Relaxed structures from a DFT study of an adlayer of CO on Hf/N-terminated HfN(100)

They can include metastable forms and reference structures, such as a clean host or a free molecule. Learned potentials proposed many of the starting structures, and made any amorphous part.

A slab (C15Hf40N40O15), relaxed in rev-vdW-DF2 with the first 40 atoms held:
110
Lattice="10.1277 0 0 0 10.1277 0 0 0 25" pbc="T T F"
N 0.01 0 6
Hf 5.074 0 6
N 3.048 1.013 6
Hf 8.112 1.013 6
Hf 1.023 2.026 6
N 6.087 2.026 6
Hf 4.061 3.038 6
N 9.125 3.038 6
N 2.035 4.051 6
Hf 7.099 4.051 6
Hf 0.01 5.064 6
N 5.074 5.064 6
Hf 3.048 6.077 6
N 8.112 6.077 6
N 1.023 7.089 6
Hf 6.087 7.089 6
N 4.061 8.102 6
Hf 9.125 8.102 6
Hf 2.035 9.115 6
N 7.099 9.115 6
Hf 0.01 0 8.265
N 5.074 0 8.265
Hf 3.048 1.013 8.265
N 8.112 1.013 8.265
N 1.023 2.026 8.265
Hf 6.087 2.026 8.265
N 4.061 3.038 8.265
Hf 9.125 3.038 8.265
Hf 2.035 4.051 8.265
N 7.099 4.051 8.265
N 0.01 5.064 8.265
Hf 5.074 5.064 8.265
N 3.048 6.077 8.265
Hf 8.112 6.077 8.265
Hf 1.023 7.089 8.265
N 6.087 7.089 8.265
Hf 4.061 8.102 8.265
N 9.125 8.102 8.265
N 2.035 9.115 8.265
Hf 7.099 9.115 8.265
Hf 4.049 3.017 10.546
Hf 0.006 5.064 10.472
Hf 6.095 7.11 10.546
Hf 5.087 0.014 10.559
N 3.047 1.009 10.596
Hf 8.105 1.003 10.563
Hf 1.011 2.011 10.555
N 6.084 2.025 10.595
N 9.122 3.03 10.616
N 2.032 4.045 10.621
Hf 7.099 4.029 10.55
N 5.073 5.065 10.596
Hf 3.04 6.072 10.556
N 8.107 6.08 10.599
N 1.029 7.103 10.585
N 4.065 8.1 10.624
Hf 9.129 8.12 10.562
Hf 2.042 9.135 10.559
N 7.104 9.119 10.604
N 0.009 10.125 10.6
N 0.046 5.088 12.578
N 5.081 0.003 12.697
N 8.108 1.03 12.721
N 1.003 1.998 12.681
N 4.015 3.044 12.682
N 7.07 4.025 12.684
N 3.05 6.064 12.717
N 6.114 7.08 12.712
N 9.157 8.089 12.695
N 2.041 9.122 12.7
Hf 5.075 5.069 12.918
Hf 8.086 6.098 13.016
Hf 1.06 7.112 13.009
Hf 4.094 8.122 13.002
Hf 9.056 3 13.117
Hf 2.059 4.003 13.09
Hf 0.032 0.025 13.228
Hf 3.04 1.01 13.2
Hf 6.021 2 13.198
Hf 7.128 9.139 13.237
C 9.856 5.104 13.969
O 0.329 4.016 14.565
C 9.678 1.253 15.127
C 2.318 1.974 15.098
C 5.173 2.731 15.121
C 8.042 3.362 15.136
C 5.359 5.447 15.118
C 3.525 7.639 15.11
C 6.086 8.554 15.141
C 8.347 9.052 15.123
C 3.776 0.23 15.168
C 6.652 0.977 15.153
C 2.669 4.652 15.184
C 7.933 6.296 15.242
C 0.835 6.825 15.196
C 0.951 9.519 15.164
O 2.051 2.183 16.206
O 4.887 2.893 16.233
O 7.761 3.574 16.226
O 3.387 7.484 16.241
O 8.627 8.919 16.244
O 3.996 0.097 16.295
O 6.811 0.905 16.305
O 9.607 1.472 16.258
O 2.749 4.822 16.311
O 5.413 5.555 16.261
O 0.671 6.65 16.323
O 5.949 8.327 16.267
O 1.273 9.394 16.266
O 8.042 6.309 16.38

A slab (C15Hf40N40O15), relaxed in rev-vdW-DF2 with the first 40 atoms held:
110
Lattice="10.1277 0 0 0 10.1277 0 0 0 25" pbc="T T F"
N 0.01 0 6
Hf 5.074 0 6
N 3.048 1.013 6
Hf 8.112 1.013 6
Hf 1.023 2.026 6
N 6.087 2.026 6
Hf 4.061 3.038 6
N 9.125 3.038 6
N 2.035 4.051 6
Hf 7.099 4.051 6
Hf 0.01 5.064 6
N 5.074 5.064 6
Hf 3.048 6.077 6
N 8.112 6.077 6
N 1.023 7.089 6
Hf 6.087 7.089 6
N 4.061 8.102 6
Hf 9.125 8.102 6
Hf 2.035 9.115 6
N 7.099 9.115 6
Hf 0.01 0 8.265
N 5.074 0 8.265
Hf 3.048 1.013 8.265
N 8.112 1.013 8.265
N 1.023 2.026 8.265
Hf 6.087 2.026 8.265
N 4.061 3.038 8.265
Hf 9.125 3.038 8.265
Hf 2.035 4.051 8.265
N 7.099 4.051 8.265
N 0.01 5.064 8.265
Hf 5.074 5.064 8.265
N 3.048 6.077 8.265
Hf 8.112 6.077 8.265
Hf 1.023 7.089 8.265
N 6.087 7.089 8.265
Hf 4.061 8.102 8.265
N 9.125 8.102 8.265
N 2.035 9.115 8.265
Hf 7.099 9.115 8.265
Hf 4.051 3.02 10.545
Hf 10.124 5.059 10.469
Hf 3.043 6.079 10.545
Hf 6.104 7.109 10.546
N 0.009 0.003 10.61
Hf 5.091 0.018 10.56
N 3.049 1.012 10.608
Hf 8.109 1.016 10.564
Hf 1.012 2.021 10.555
N 6.084 2.028 10.599
N 9.122 3.033 10.591
N 2.033 4.045 10.619
Hf 7.105 4.028 10.553
N 5.077 5.067 10.599
N 8.105 6.077 10.586
N 1.025 7.1 10.608
N 4.071 8.106 10.613
Hf 9.131 8.118 10.557
Hf 2.047 9.141 10.556
N 7.11 9.122 10.605
N 10.055 5.017 12.576
N 5.089 0.004 12.704
N 8.113 1.034 12.709
N 1.003 2.015 12.685
N 4.01 3.069 12.694
N 7.082 4.022 12.697
N 3.061 6.082 12.685
N 6.121 7.084 12.71
N 9.171 8.093 12.692
N 2.055 9.11 12.72
Hf 5.092 5.074 12.92
Hf 8.095 6.099 13.012
Hf 1.056 7.113 13.02
Hf 4.096 8.129 12.975
Hf 0.038 0.04 13.149
Hf 2.045 4.028 13.063
Hf 3.049 1.032 13.21
Hf 6.039 2.008 13.195
Hf 9.042 2.994 13.244
Hf 7.142 9.143 13.232
C 0.203 5.268 13.959
O 0.362 4.058 14.6
C 9.492 1.57 15.125
C 2.321 2.012 15.102
C 5.2 2.804 15.11
C 5.44 5.51 15.099
C 3.622 7.681 15.119
C 8.437 9.18 15.095
C 0.99 9.798 15.114
C 3.833 0.296 15.169
C 6.671 1.083 15.174
C 8.081 3.629 15.183
C 2.724 4.678 15.178
C 8.079 6.36 15.212
C 6.193 8.592 15.171
C 0.908 7.095 15.276
O 2.054 2.229 16.207
O 4.891 2.977 16.215
O 5.517 5.64 16.24
O 8.716 9.05 16.216
O 1.289 9.637 16.22
O 4.06 0.158 16.294
O 6.818 0.997 16.324
O 9.545 1.575 16.282
O 7.782 3.732 16.289
O 2.781 4.897 16.294
O 3.501 7.553 16.256
O 6.055 8.39 16.301
O 8.166 6.43 16.354
O 0.76 6.88 16.39

A slab (C15Hf40N40O15), relaxed in rev-vdW-DF2 with the first 40 atoms held:
110
Lattice="10.1277 0 0 0 10.1277 0 0 0 25" pbc="T T F"
N 0.01 0 6
Hf 5.074 0 6
N 3.048 1.013 6
Hf 8.112 1.013 6
Hf 1.023 2.026 6
N 6.087 2.026 6
Hf 4.061 3.038 6
N 9.125 3.038 6
N 2.035 4.051 6
Hf 7.099 4.051 6
Hf 0.01 5.064 6
N 5.074 5.064 6
Hf 3.048 6.077 6
N 8.112 6.077 6
N 1.023 7.089 6
Hf 6.087 7.089 6
N 4.061 8.102 6
Hf 9.125 8.102 6
Hf 2.035 9.115 6
N 7.099 9.115 6
Hf 0.01 0 8.265
N 5.074 0 8.265
Hf 3.048 1.013 8.265
N 8.112 1.013 8.265
N 1.023 2.026 8.265
Hf 6.087 2.026 8.265
N 4.061 3.038 8.265
Hf 9.125 3.038 8.265
Hf 2.035 4.051 8.265
N 7.099 4.051 8.265
N 0.01 5.064 8.265
Hf 5.074 5.064 8.265
N 3.048 6.077 8.265
Hf 8.112 6.077 8.265
Hf 1.023 7.089 8.265
N 6.087 7.089 8.265
Hf 4.061 8.102 8.265
N 9.125 8.102 8.265
N 2.035 9.115 8.265
Hf 7.099 9.115 8.265
Hf 4.076 3.022 10.536
Hf 10.107 5.057 10.474
Hf 3.052 6.078 10.534
Hf 6.092 7.076 10.548
Hf 2.038 9.145 10.546
N 0.012 0.003 10.591
Hf 5.085 0.021 10.556
N 3.052 1.01 10.605
Hf 8.132 1.036 10.568
Hf 1.016 2.006 10.559
N 6.095 2.026 10.599
N 9.127 3.04 10.578
N 2.03 4.043 10.646
Hf 7.088 4.034 10.571
N 5.072 5.06 10.595
N 8.101 6.077 10.598
N 1.021 7.101 10.605
N 4.068 8.112 10.593
Hf 9.13 8.12 10.552
N 7.106 9.123 10.634
N 10.014 5.027 12.593
N 5.089 0.001 12.713
N 8.143 1.043 12.723
N 1.026 2.009 12.703
N 4.038 3.031 12.667
N 7.077 4.037 12.712
N 3.041 6.111 12.657
N 6.096 7.077 12.703
N 9.128 8.101 12.696
N 2.059 9.108 12.725
Hf 2.086 4.009 12.94
Hf 4.074 8.093 12.914
Hf 8.059 6.069 13.044
Hf 1.022 7.145 12.975
Hf 7.123 9.152 12.993
Hf 3.067 1.022 13.24
Hf 6.067 2.038 13.201
Hf 5.027 5.047 13.218
Hf 0.051 0.034 13.286
Hf 9.088 3.004 13.304
C 0.327 5.314 13.936
O 0.542 4.142 14.585
C 3.565 4.997 14.916
C 2.54 2.296 15.084
C 5.362 2.985 15.147
C 3.869 7.818 15.144
C 6.559 8.661 15.122
C 3.985 0.46 15.179
C 6.794 1.211 15.151
C 9.595 1.808 15.228
C 8.207 3.75 15.223
C 5.769 5.609 15.226
C 8.381 6.459 15.21
C 1.155 7.32 15.232
C 9.19 9.455 15.175
C 1.296 10.112 15.156
O 3.007 5.155 15.923
O 2.334 2.589 16.178
O 4.295 0.315 16.282
O 7.016 1.064 16.279
O 5.151 3.083 16.288
O 7.959 3.874 16.343
O 8.562 6.549 16.34
O 3.827 7.731 16.288
O 6.439 8.51 16.252
O 9.049 9.22 16.299
O 1.563 9.954 16.278
O 9.758 1.83 16.376
O 5.867 5.802 16.361
O 1.062 7.22 16.366

A slab (C15Hf40N40O15), relaxed in rev-vdW-DF2 with the first 40 atoms held:
110
Lattice="10.1277 0 0 0 10.1277 0 0 0 25" pbc="T T F"
N 0.01 0 6
Hf 5.074 0 6
N 3.048 1.013 6
Hf 8.112 1.013 6
Hf 1.023 2.026 6
N 6.087 2.026 6
Hf 4.061 3.038 6
N 9.125 3.038 6
N 2.035 4.051 6
Hf 7.099 4.051 6
Hf 0.01 5.064 6
N 5.074 5.064 6
Hf 3.048 6.077 6
N 8.112 6.077 6
N 1.023 7.089 6
Hf 6.087 7.089 6
N 4.061 8.102 6
Hf 9.125 8.102 6
Hf 2.035 9.115 6
N 7.099 9.115 6
Hf 0.01 0 8.265
N 5.074 0 8.265
Hf 3.048 1.013 8.265
N 8.112 1.013 8.265
N 1.023 2.026 8.265
Hf 6.087 2.026 8.265
N 4.061 3.038 8.265
Hf 9.125 3.038 8.265
Hf 2.035 4.051 8.265
N 7.099 4.051 8.265
N 0.01 5.064 8.265
Hf 5.074 5.064 8.265
N 3.048 6.077 8.265
Hf 8.112 6.077 8.265
Hf 1.023 7.089 8.265
N 6.087 7.089 8.265
Hf 4.061 8.102 8.265
N 9.125 8.102 8.265
N 2.035 9.115 8.265
Hf 7.099 9.115 8.265
Hf 4.065 3.011 10.535
Hf 10.123 5.056 10.47
Hf 3.042 6.085 10.461
Hf 6.084 7.092 10.546
Hf 9.137 8.126 10.549
N 0.016 0.004 10.593
Hf 5.084 0.014 10.565
N 3.049 1.008 10.602
Hf 8.128 1.035 10.57
Hf 1.011 2.005 10.555
N 6.093 2.022 10.613
N 9.127 3.04 10.584
N 2.033 4.038 10.645
Hf 7.1 4.032 10.557
N 5.074 5.052 10.625
N 8.102 6.083 10.594
N 1.017 7.104 10.595
N 4.064 8.112 10.616
Hf 2.046 9.142 10.556
N 7.112 9.123 10.633
N 10.032 5.016 12.582
N 2.977 6.069 12.564
N 8.135 1.048 12.735
N 1.026 2.008 12.716
N 4.036 3.014 12.673
N 7.06 4.067 12.726
N 6.111 7.079 12.688
N 9.159 8.11 12.705
N 2.087 9.11 12.728
N 5.088 10.114 12.746
Hf 2.057 3.946 13.014
Hf 8.102 6.095 12.978
Hf 1.011 7.174 13.034
Hf 7.132 9.157 12.994
Hf 5.084 5.034 13.054
Hf 4.091 8.112 13.069
Hf 6.065 2.031 13.223
Hf 0.045 0.063 13.324
Hf 3.067 1.027 13.266
Hf 9.056 3.012 13.315
C 0.294 5.313 13.933
C 3.25 6.234 13.951
O 3.259 5.004 14.546
O 0.484 4.149 14.602
C 2.497 2.333 15.081
C 5.322 2.928 15.135
C 6.638 8.643 15.122
C 3.971 0.555 15.225
C 6.802 1.198 15.175
C 9.629 1.757 15.214
C 8.153 3.657 15.238
C 5.665 5.587 15.208
C 8.344 6.369 15.177
C 9.199 9.448 15.197
C 1.295 10.051 15.172
C 1.105 7.188 15.286
C 3.952 8.023 15.313
O 2.324 2.707 16.156
O 5.06 3.134 16.246
O 4.278 0.417 16.332
O 7.026 1.045 16.301
O 5.72 5.774 16.331
O 8.526 6.451 16.309
O 6.521 8.472 16.253
O 9.079 9.173 16.317
O 1.579 9.879 16.289
O 9.8 1.822 16.365
O 7.898 3.795 16.355
O 1.152 6.951 16.402
O 3.804 7.793 16.424

A slab (C16Hf40N40O16), relaxed in rev-vdW-DF2 with the first 40 atoms held:
112
Lattice="10.1277 0 0 0 10.1277 0 0 0 25" pbc="T T F"
N 0.01 0 6
Hf 5.074 0 6
N 3.048 1.013 6
Hf 8.112 1.013 6
Hf 1.023 2.026 6
N 6.087 2.026 6
Hf 4.061 3.038 6
N 9.125 3.038 6
N 2.035 4.051 6
Hf 7.099 4.051 6
Hf 0.01 5.064 6
N 5.074 5.064 6
Hf 3.048 6.077 6
N 8.112 6.077 6
N 1.023 7.089 6
Hf 6.087 7.089 6
N 4.061 8.102 6
Hf 9.125 8.102 6
Hf 2.035 9.115 6
N 7.099 9.115 6
Hf 0.01 0 8.265
N 5.074 0 8.265
Hf 3.048 1.013 8.265
N 8.112 1.013 8.265
N 1.023 2.026 8.265
Hf 6.087 2.026 8.265
N 4.061 3.038 8.265
Hf 9.125 3.038 8.265
Hf 2.035 4.051 8.265
N 7.099 4.051 8.265
N 0.01 5.064 8.265
Hf 5.074 5.064 8.265
N 3.048 6.077 8.265
Hf 8.112 6.077 8.265
Hf 1.023 7.089 8.265
N 6.087 7.089 8.265
Hf 4.061 8.102 8.265
N 9.125 8.102 8.265
N 2.035 9.115 8.265
Hf 7.099 9.115 8.265
N 0.007 -0.001 10.489
N 3.052 1.009 10.49
Hf 1.049 1.985 10.545
Hf 4.05 3.02 10.484
Hf 3.051 6.078 10.527
N 8.121 6.089 10.522
Hf 1.997 9.124 10.493
Hf 8.148 0.991 10.617
N 6.097 2.024 10.605
N 9.118 3.031 10.64
N 2.031 4.054 10.581
Hf 7.086 4.088 10.567
N 5.073 5.082 10.64
Hf 10.088 5.066 10.575
N 0.997 7.064 10.57
Hf 6.145 7.086 10.572
N 4.08 8.089 10.627
Hf 9.112 8.131 10.589
N 7.091 9.129 10.634
Hf 5.049 10.126 10.557
N 2.118 8.954 12.513
N 4.087 3.103 12.577
N 4.948 0.036 12.732
N 1.254 1.934 12.678
N 0.073 4.996 12.705
N 2.999 6.099 12.722
N 6.079 7.078 12.697
N 8.069 1.032 12.761
N 7.034 4.037 12.821
N 9.224 8.433 12.819
Hf 6.026 1.989 12.928
Hf 0.991 7.035 12.884
Hf 9.028 3.095 12.989
Hf 2.008 4.029 12.984
Hf 4.107 8.093 12.996
Hf 5.042 5.173 13.05
Hf 7.005 9.104 13.176
Hf 3.033 0.864 13.695
C 1.677 9.094 13.825
C 0.696 2.28 13.957
C 3.924 2.862 13.978
C 9.006 7.68 14.011
Hf 7.761 5.818 14.116
Hf 9.848 0.059 14.232
O 2.918 9.055 14.61
O 4.317 3.98 14.662
O 1.193 1.468 14.95
C 4.697 6.479 15.027
C 5.672 8.958 14.992
O 9.512 8.295 15.099
C 6.057 1.91 15.177
C 8.702 2.811 15.206
C 1.38 6.905 15.168
C 7.606 9.841 15.167
C 1.897 4.148 15.272
C 6.669 4.862 15.774
C 9.095 5.339 15.785
C 7.3 7.007 15.951
O 5.185 9.176 16.038
C 3.352 1.08 16.063
O 4.315 6.538 16.116
O 5.908 1.863 16.315
O 8.841 2.555 16.328
O 1.641 7.042 16.269
O 7.713 10.079 16.321
O 1.875 3.948 16.396
C 0.146 10.031 16.731
O 6.234 4.503 16.781
O 9.574 5.226 16.832
O 7.244 7.441 17.017
O 3.223 1.16 17.185
O 0.355 9.884 17.832

A slab (C16Hf40N40O16), relaxed in rev-vdW-DF2 with the first 40 atoms held:
112
Lattice="10.1277 0 0 0 10.1277 0 0 0 25" pbc="T T F"
N 0.01 0 6
Hf 5.074 0 6
N 3.048 1.013 6
Hf 8.112 1.013 6
Hf 1.023 2.026 6
N 6.087 2.026 6
Hf 4.061 3.038 6
N 9.125 3.038 6
N 2.035 4.051 6
Hf 7.099 4.051 6
Hf 0.01 5.064 6
N 5.074 5.064 6
Hf 3.048 6.077 6
N 8.112 6.077 6
N 1.023 7.089 6
Hf 6.087 7.089 6
N 4.061 8.102 6
Hf 9.125 8.102 6
Hf 2.035 9.115 6
N 7.099 9.115 6
Hf 0.01 0 8.265
N 5.074 0 8.265
Hf 3.048 1.013 8.265
N 8.112 1.013 8.265
N 1.023 2.026 8.265
Hf 6.087 2.026 8.265
N 4.061 3.038 8.265
Hf 9.125 3.038 8.265
Hf 2.035 4.051 8.265
N 7.099 4.051 8.265
N 0.01 5.064 8.265
Hf 5.074 5.064 8.265
N 3.048 6.077 8.265
Hf 8.112 6.077 8.265
Hf 1.023 7.089 8.265
N 6.087 7.089 8.265
Hf 4.061 8.102 8.265
N 9.125 8.102 8.265
N 2.035 9.115 8.265
Hf 7.099 9.115 8.265
Hf 4.062 3.032 10.495
Hf 7.103 4.055 10.49
Hf 0 5.039 10.539
Hf 3.035 6.067 10.539
Hf 2.033 9.142 10.478
N 0.004 0 10.607
Hf 5.072 0.006 10.561
N 3.043 1.018 10.566
Hf 8.121 1.004 10.602
Hf 1.02 2.019 10.592
N 6.102 2.015 10.634
N 9.126 3.03 10.603
N 2.026 4.042 10.596
N 5.065 5.085 10.558
N 8.123 6.087 10.58
N 1.014 7.086 10.635
Hf 6.115 7.093 10.553
N 4.071 8.097 10.616
Hf 9.122 8.105 10.568
N 7.101 9.119 10.611
N 4.045 3.083 12.576
N 7.123 4.121 12.575
N 2.003 9.224 12.591
N 0.04 5.05 12.709
N 3.014 6.05 12.678
N 6.094 7.069 12.711
N 9.123 8.082 12.716
N 5.062 0.006 12.76
N 8.122 0.98 12.78
N 0.944 2.021 12.75
Hf 5.039 5.071 13.041
Hf 1.028 7.054 13.031
Hf 4.109 8.07 12.979
Hf 6.043 1.898 13.124
Hf 1.996 4.109 13.245
Hf 8.197 6.062 13.199
Hf 9.189 3.009 13.307
Hf 7.148 9.017 13.309
Hf 10.112 10.116 13.276
Hf 3.03 0.929 13.367
C 4.265 2.96 13.995
C 6.955 4.292 13.977
C 2.309 8.812 13.964
O 3.037 2.709 14.62
O 7.203 3.091 14.566
O 1.092 8.646 14.596
C 7.558 7.146 15.139
C 0.928 0.718 15.221
C 0.634 3.757 15.174
C 2.701 5.025 15.187
C 5.308 5.05 15.226
C 8.583 5.089 15.151
C 0.512 6.553 15.238
C 4.335 7.583 15.166
C 8.79 9.529 15.172
C 6.355 9.354 15.322
C 5.724 1.683 15.418
C 8.995 2.116 15.375
C 3.5 0.303 15.453
O 0.717 3.68 16.332
O 5.554 4.85 16.332
O 8.417 4.812 16.275
O 2.839 5.254 16.303
O 7.381 7.126 16.289
O 4.282 7.505 16.308
O 8.951 9.335 16.306
O 1.06 0.86 16.361
O 0.434 6.635 16.379
O 8.705 1.931 16.467
O 5.547 1.973 16.509
O 6.183 9.41 16.466
O 3.515 10.105 16.549

A slab (C16Hf40N40O16), relaxed in rev-vdW-DF2 with the first 40 atoms held:
112
Lattice="10.1277 0 0 0 10.1277 0 0 0 25" pbc="T T F"
N 0.01 0 6
Hf 5.074 0 6
N 3.048 1.013 6
Hf 8.112 1.013 6
Hf 1.023 2.026 6
N 6.087 2.026 6
Hf 4.061 3.038 6
N 9.125 3.038 6
N 2.035 4.051 6
Hf 7.099 4.051 6
Hf 0.01 5.064 6
N 5.074 5.064 6
Hf 3.048 6.077 6
N 8.112 6.077 6
N 1.023 7.089 6
Hf 6.087 7.089 6
N 4.061 8.102 6
Hf 9.125 8.102 6
Hf 2.035 9.115 6
N 7.099 9.115 6
Hf 0.01 0 8.265
N 5.074 0 8.265
Hf 3.048 1.013 8.265
N 8.112 1.013 8.265
N 1.023 2.026 8.265
Hf 6.087 2.026 8.265
N 4.061 3.038 8.265
Hf 9.125 3.038 8.265
Hf 2.035 4.051 8.265
N 7.099 4.051 8.265
N 0.01 5.064 8.265
Hf 5.074 5.064 8.265
N 3.048 6.077 8.265
Hf 8.112 6.077 8.265
Hf 1.023 7.089 8.265
N 6.087 7.089 8.265
Hf 4.061 8.102 8.265
N 9.125 8.102 8.265
N 2.035 9.115 8.265
Hf 7.099 9.115 8.265
N 3.06 1.025 10.496
Hf 8.092 1.012 10.535
Hf 1.051 2.017 10.489
Hf -0.001 5.023 10.529
N 8.124 6.062 10.502
Hf 6.078 7.104 10.549
N 4.048 8.112 10.486
Hf 9.101 8.064 10.517
N 6.089 2.03 10.579
Hf 4.077 2.999 10.592
N 2.068 4.059 10.59
Hf 7.098 4.084 10.579
N 5.061 5.064 10.634
Hf 3.078 6.109 10.626
N 1.035 7.087 10.566
N 7.099 9.119 10.573
Hf 2.072 9.171 10.568
Hf 5.04 10.121 10.583
N 10.114 10.118 10.62
N 9.101 3.032 10.654
N 0.946 2.11 12.567
N 6.109 7.101 12.596
N 5.071 0.073 12.717
N 8.066 0.957 12.679
N 4.141 3.076 12.742
N 0.099 5.062 12.714
N 9.084 8.03 12.731
N 2.081 9.38 12.703
N 7.098 4.068 12.755
N 2.984 6.01 12.843
Hf 0.921 7.097 12.773
Hf 7.167 9.056 12.948
Hf 8.978 2.947 13.045
Hf 2.138 3.9 13.021
Hf 5.139 5.083 13.009
Hf 10.113 -0.001 13.091
Hf 6.068 2.023 13.299
Hf 8.177 6.001 13.758
C 1.214 1.772 13.93
C 1.581 8.731 13.919
Hf 3.16 0.714 13.985
C 6.25 6.909 13.971
C 5.433 9.776 14.007
C 0.406 4.818 14.213
O 10.101 1.859 14.544
O 9.295 4.312 14.677
O 5.075 6.821 14.657
Hf 3.118 7.3 14.789
O 4.433 9.391 14.816
C 0.831 6.069 14.946
C 7.328 2.307 15.101
O 2.107 9.153 15.114
C 2.446 3.711 15.236
C 5.275 4.382 15.238
C 7.229 9.003 15.225
C 5.212 1.741 15.253
C 9.804 6.832 15.366
C 9.671 9.956 15.494
O 1.973 6.047 15.79
C 7.68 5.882 15.895
O 7.73 2.441 16.183
O 9.826 7.692 16.242
O 6.9 8.948 16.325
C 2.625 0.967 16.358
O 5.036 1.567 16.414
O 2.376 3.487 16.363
O 5.215 4.346 16.384
O 9.613 0.153 16.581
O 7.489 5.95 17.022
C 3.742 7.71 17.15
O 2.349 0.767 17.438
O 4.012 7.854 18.236

A slab (C16Hf40N40O16), relaxed in rev-vdW-DF2 with the first 40 atoms held:
112
Lattice="10.1277 0 0 0 10.1277 0 0 0 25" pbc="T T F"
N 0.01 0 6
Hf 5.074 0 6
N 3.048 1.013 6
Hf 8.112 1.013 6
Hf 1.023 2.026 6
N 6.087 2.026 6
Hf 4.061 3.038 6
N 9.125 3.038 6
N 2.035 4.051 6
Hf 7.099 4.051 6
Hf 0.01 5.064 6
N 5.074 5.064 6
Hf 3.048 6.077 6
N 8.112 6.077 6
N 1.023 7.089 6
Hf 6.087 7.089 6
N 4.061 8.102 6
Hf 9.125 8.102 6
Hf 2.035 9.115 6
N 7.099 9.115 6
Hf 0.01 0 8.265
N 5.074 0 8.265
Hf 3.048 1.013 8.265
N 8.112 1.013 8.265
N 1.023 2.026 8.265
Hf 6.087 2.026 8.265
N 4.061 3.038 8.265
Hf 9.125 3.038 8.265
Hf 2.035 4.051 8.265
N 7.099 4.051 8.265
N 0.01 5.064 8.265
Hf 5.074 5.064 8.265
N 3.048 6.077 8.265
Hf 8.112 6.077 8.265
Hf 1.023 7.089 8.265
N 6.087 7.089 8.265
Hf 4.061 8.102 8.265
N 9.125 8.102 8.265
N 2.035 9.115 8.265
Hf 7.099 9.115 8.265
Hf 5.063 0.017 10.502
N 3.052 1.013 10.539
Hf 8.101 1.006 10.525
Hf 1.05 2.022 10.48
Hf 7.098 4.071 10.547
Hf -0.001 5.081 10.502
Hf 3.037 6.07 10.525
N 8.116 6.077 10.539
Hf 6.114 7.086 10.48
Hf 2.034 9.135 10.547
N 6.094 2.034 10.597
Hf 4.077 3.002 10.551
N 2.052 4.047 10.605
N 5.065 5.049 10.641
N 1.03 7.098 10.597
Hf 9.141 8.065 10.551
N 7.116 9.11 10.604
N 0.001 10.113 10.641
N 9.112 3.039 10.658
N 4.048 8.103 10.658
N 5.087 0.076 12.635
N 1.008 2.079 12.59
N 0.023 5.14 12.635
N 6.072 7.143 12.59
N 8.102 0.977 12.676
N 7.102 4.106 12.743
N 3.038 6.041 12.676
N 2.038 9.17 12.743
N 4.064 3.008 12.796
N 9.128 8.072 12.796
Hf 8.995 2.98 13.02
Hf 2.119 4.054 13.003
Hf 5.127 5.044 13.031
Hf 3.931 8.044 13.02
Hf 7.183 9.118 13.003
Hf 0.064 10.108 13.031
Hf 6.085 2.023 13.267
Hf 1.021 7.087 13.267
Hf 3.094 1.019 13.61
Hf 8.158 6.083 13.61
C 1.132 1.848 13.992
C 0.297 4.731 13.989
C 6.196 6.912 13.992
C 5.361 9.795 13.989
O 10.028 1.834 14.559
O 9.237 4.473 14.643
O 4.964 6.897 14.559
O 4.173 9.537 14.643
C 7.367 2.383 15.062
C 2.303 7.448 15.062
C 5.221 1.732 15.258
C 2.358 4.247 15.261
C 5.255 4.462 15.264
C 0.157 6.795 15.258
C 7.422 9.311 15.261
C 0.191 9.526 15.264
C 2.545 1.221 15.764
C 7.609 6.285 15.764
O 7.758 2.501 16.147
O 2.694 7.566 16.148
O 5.112 1.536 16.41
O 2.247 4.356 16.394
O 5.257 4.396 16.408
O 0.048 6.6 16.41
O 7.309 9.419 16.394
O 0.193 9.46 16.408
O 2.164 1.38 16.828
O 7.228 6.444 16.828
O 0.016 3.308 18.41
C 9.295 4.059 18.364
O 5.08 8.373 18.412
C 4.231 9.123 18.365
